Relaxed structures: P-3m1 CaI2(0001) on P63/mmc WS2(0001)

7 cells of CaI2(0001) on 13 of WS2(0001), with [41-50] along [7-5-20]; the film is strained by −3.5% and −3.5% in the plane and +3.0% along its normal. The learned potential PET-MAD placed the film on the substrate, for up to three pairs of terminations. DFT then relaxed up to 6 Å on each side of the interface, with the rest of the substrate held and the rest of the film rigid, and the same atoms of each slab alone.

The interface (21 Ca, 42 I, 104 S and 52 W atoms), relaxed in r2SCAN+rVV10:
219
Lattice="-3.1674 10.9722 0 -7.9185 -8.2292 0 0 0 57.6" pbc="T T F"
S -7.917 -4.573 7.178
S -4.75 -4.573 7.178
S -9.501 -1.83 7.178
S -6.334 -1.83 7.178
S -3.166 -1.83 7.178
S -7.917 0.913 7.178
S -4.75 0.913 7.178
S -1.583 0.913 7.178
S -9.501 3.656 7.178
S -6.334 3.656 7.178
S -3.166 3.656 7.178
S -4.75 6.4 7.178
S -3.166 9.143 7.178
W -7.919 -6.402 8.74
W -6.335 -3.659 8.74
W -7.919 -0.916 8.74
W -4.752 -0.916 8.74
W -1.584 -0.916 8.74
W -9.503 1.827 8.74
W -6.335 1.827 8.74
W -3.168 1.827 8.74
W -7.919 4.57 8.74
W -4.752 4.57 8.74
W -1.584 4.57 8.74
W -6.335 7.314 8.74
W -3.168 7.314 8.74
S -7.918 -4.572 10.302
S -4.751 -4.572 10.302
S -9.502 -1.829 10.302
S -6.335 -1.829 10.302
S -3.167 -1.829 10.302
S -7.918 0.914 10.302
S -4.751 0.914 10.302
S -1.584 0.914 10.302
S -9.502 3.657 10.302
S -6.335 3.657 10.302
S -3.167 3.657 10.302
S -4.751 6.4 10.302
S -3.167 9.144 10.302
S -7.919 -6.401 13.355
S -6.335 -3.657 13.355
S -7.919 -0.914 13.355
S -4.751 -0.914 13.355
S -1.584 -0.914 13.355
S -9.502 1.829 13.355
S -6.335 1.829 13.355
S -3.167 1.829 13.355
S -7.918 4.572 13.355
S -4.751 4.572 13.355
S -1.584 4.572 13.355
S -6.335 7.315 13.355
S -3.167 7.315 13.355
W -7.918 -4.572 14.916
W -4.751 -4.572 14.916
W -9.502 -1.829 14.916
W -6.335 -1.829 14.916
W -3.167 -1.829 14.916
W -7.918 0.914 14.916
W -4.751 0.914 14.916
W -1.584 0.914 14.916
W -9.502 3.657 14.916
W -6.335 3.657 14.916
W -3.167 3.657 14.916
W -4.751 6.401 14.916
W -3.167 9.144 14.916
S -7.919 -6.401 16.478
S -6.335 -3.657 16.478
S -7.919 -0.914 16.478
S -4.751 -0.914 16.478
S -1.584 -0.914 16.478
S -9.502 1.829 16.478
S -6.335 1.829 16.478
S -3.167 1.829 16.478
S -7.918 4.572 16.478
S -4.751 4.572 16.478
S -1.584 4.572 16.478
S -6.335 7.315 16.478
S -3.167 7.315 16.478
S -7.918 -4.572 19.564
S -4.751 -4.572 19.564
S -9.502 -1.829 19.564
S -6.335 -1.829 19.564
S -3.167 -1.829 19.564
S -7.918 0.914 19.564
S -4.751 0.914 19.564
S -1.584 0.914 19.564
S -9.502 3.657 19.564
S -6.335 3.657 19.564
S -3.167 3.657 19.564
S -4.751 6.401 19.564
S -3.167 9.144 19.564
W -7.919 -6.401 21.126
W -6.335 -3.657 21.126
W -7.919 -0.914 21.126
W -4.751 -0.914 21.126
W -1.584 -0.914 21.126
W -9.502 1.829 21.126
W -6.335 1.829 21.126
W -3.167 1.829 21.126
W -7.918 4.572 21.126
W -4.751 4.572 21.126
W -1.584 4.572 21.126
W -6.335 7.315 21.126
W -3.167 7.315 21.126
S -7.918 -4.572 22.688
S -4.751 -4.572 22.688
S -9.502 -1.829 22.688
S -6.335 -1.829 22.688
S -3.167 -1.829 22.688
S -7.918 0.914 22.688
S -4.751 0.914 22.688
S -1.584 0.914 22.688
S -9.502 3.657 22.688
S -6.335 3.657 22.688
S -3.167 3.657 22.688
S -4.751 6.401 22.688
S -3.167 9.144 22.688
S -7.916 -6.397 25.745
S -6.328 -3.66 25.748
S -7.908 -0.916 25.727
S -4.745 -0.911 25.745
S -1.587 -0.906 25.737
S -9.495 1.838 25.727
S -6.323 1.835 25.741
S -3.165 1.83 25.747
S -7.912 4.578 25.749
S -4.749 4.571 25.743
S -1.58 4.565 25.737
S -6.337 7.318 25.745
S -3.169 7.314 25.724
W -7.915 -4.57 27.31
W -4.747 -4.57 27.317
W -9.5 -1.827 27.285
W -6.331 -1.828 27.304
W -3.163 -1.827 27.309
W -7.914 0.915 27.289
W -4.747 0.916 27.312
W -1.58 0.917 27.31
W -9.498 3.66 27.305
W -6.332 3.659 27.312
W -3.166 3.659 27.309
W -4.749 6.403 27.3
W -3.163 9.146 27.284
S -7.924 -0.91 28.85
S -9.499 1.821 28.85
S -3.158 7.325 28.845
S -7.912 -6.4 28.874
S -6.337 -3.651 28.878
S -4.75 -0.913 28.875
S -1.568 -0.917 28.863
S -6.34 1.824 28.868
S -3.163 1.833 28.878
S -7.918 4.57 28.879
S -4.746 4.582 28.873
S -1.583 4.587 28.863
S -6.323 7.321 28.875
I -4.663 -4.468 32.419
I -7.131 -0.94 32.423
I -2.86 -0.548 32.41
I -9.64 2.603 32.424
I -5.34 2.983 32.41
I -1.034 3.361 32.408
I -3.545 6.88 32.427
Ca -9.183 -2.381 34.25
Ca -6.699 -5.899 34.268
Ca -4.881 -1.987 34.267
Ca -7.375 1.543 34.256
Ca -3.078 1.934 34.251
Ca -5.572 5.454 34.268
Ca -3.758 9.378 34.251
I -6.925 -3.416 36.099
I -9.412 0.105 36.087
I -5.111 0.505 36.096
I -0.82 0.888 36.093
I -7.604 4.022 36.103
I -3.297 4.414 36.094
I -5.787 7.945 36.099
I -4.657 -4.468 39.561
I -7.145 -0.941 39.561
I -2.847 -0.549 39.561
I -9.634 2.586 39.561
I -5.335 2.977 39.561
I -1.037 3.369 39.561
I -3.526 6.896 39.561
Ca -6.693 -5.905 41.41
Ca -9.181 -2.378 41.41
Ca -4.883 -1.986 41.41
Ca -7.372 1.54 41.41
Ca -3.073 1.932 41.41
Ca -5.561 5.459 41.41
Ca -3.752 9.378 41.41
I -6.919 -3.423 43.259
I -9.408 0.104 43.259
I -5.109 0.496 43.259
I -0.811 0.888 43.259
I -7.598 4.023 43.259
I -3.299 4.414 43.259
I -5.788 7.941 43.259
I -4.659 -4.468 46.741
I -7.147 -0.942 46.741
I -2.849 -0.55 46.741
I -9.636 2.585 46.741
I -5.337 2.977 46.741
I -1.039 3.369 46.741
I -3.527 6.896 46.741
Ca -6.693 -5.907 48.585
Ca -9.181 -2.38 48.585
Ca -4.883 -1.988 48.585
Ca -7.372 1.539 48.585
Ca -3.073 1.93 48.585
Ca -5.562 5.457 48.585
Ca -3.752 9.376 48.585
I -6.92 -3.424 50.422
I -9.409 0.103 50.422
I -5.11 0.495 50.422
I -0.811 0.887 50.422
I -7.599 4.022 50.422
I -3.3 4.414 50.422
I -5.789 7.941 50.422

The strained slab of P-3m1 CaI2(0001) alone (21 Ca and 42 I atoms), relaxed in r2SCAN+rVV10:
63
Lattice="-3.1674 10.9722 0 -7.9185 -8.2292 0 0 0 32" pbc="T T F"
I -4.653 -4.468 6.989
I -7.149 -0.942 6.989
I -2.848 -0.543 6.991
I -9.633 2.588 6.989
I -5.336 2.981 6.992
I -1.039 3.374 6.989
I -3.522 6.899 6.995
Ca -6.694 -5.904 8.828
Ca -9.182 -2.378 8.838
Ca -4.883 -1.983 8.826
Ca -7.372 1.542 8.828
Ca -3.073 1.938 8.831
Ca -5.561 5.462 8.833
Ca -3.751 9.381 8.831
I -6.918 -3.417 10.671
I -9.406 0.109 10.677
I -5.107 0.5 10.672
I -0.809 0.895 10.674
I -7.597 4.027 10.674
I -3.3 4.418 10.679
I -5.789 7.949 10.673
I -4.657 -4.468 14.15
I -7.145 -0.941 14.15
I -2.847 -0.549 14.15
I -9.634 2.586 14.15
I -5.335 2.977 14.15
I -1.037 3.369 14.15
I -3.526 6.896 14.15
Ca -6.693 -5.905 16
Ca -9.181 -2.378 16
Ca -4.883 -1.986 16
Ca -7.372 1.54 16
Ca -3.073 1.932 16
Ca -5.561 5.459 16
Ca -3.752 9.378 16
I -6.919 -3.423 17.848
I -9.408 0.104 17.848
I -5.109 0.496 17.848
I -0.811 0.888 17.848
I -7.598 4.023 17.848
I -3.299 4.414 17.848
I -5.788 7.941 17.848
I -4.659 -4.468 21.33
I -7.147 -0.942 21.33
I -2.849 -0.55 21.33
I -9.636 2.585 21.33
I -5.337 2.977 21.33
I -1.039 3.369 21.33
I -3.527 6.896 21.33
Ca -6.693 -5.907 23.174
Ca -9.181 -2.38 23.174
Ca -4.883 -1.988 23.174
Ca -7.372 1.539 23.174
Ca -3.073 1.93 23.174
Ca -5.562 5.457 23.174
Ca -3.752 9.376 23.174
I -6.92 -3.424 25.012
I -9.409 0.103 25.012
I -5.11 0.495 25.012
I -0.811 0.887 25.012
I -7.599 4.022 25.012
I -3.3 4.414 25.012
I -5.789 7.941 25.012
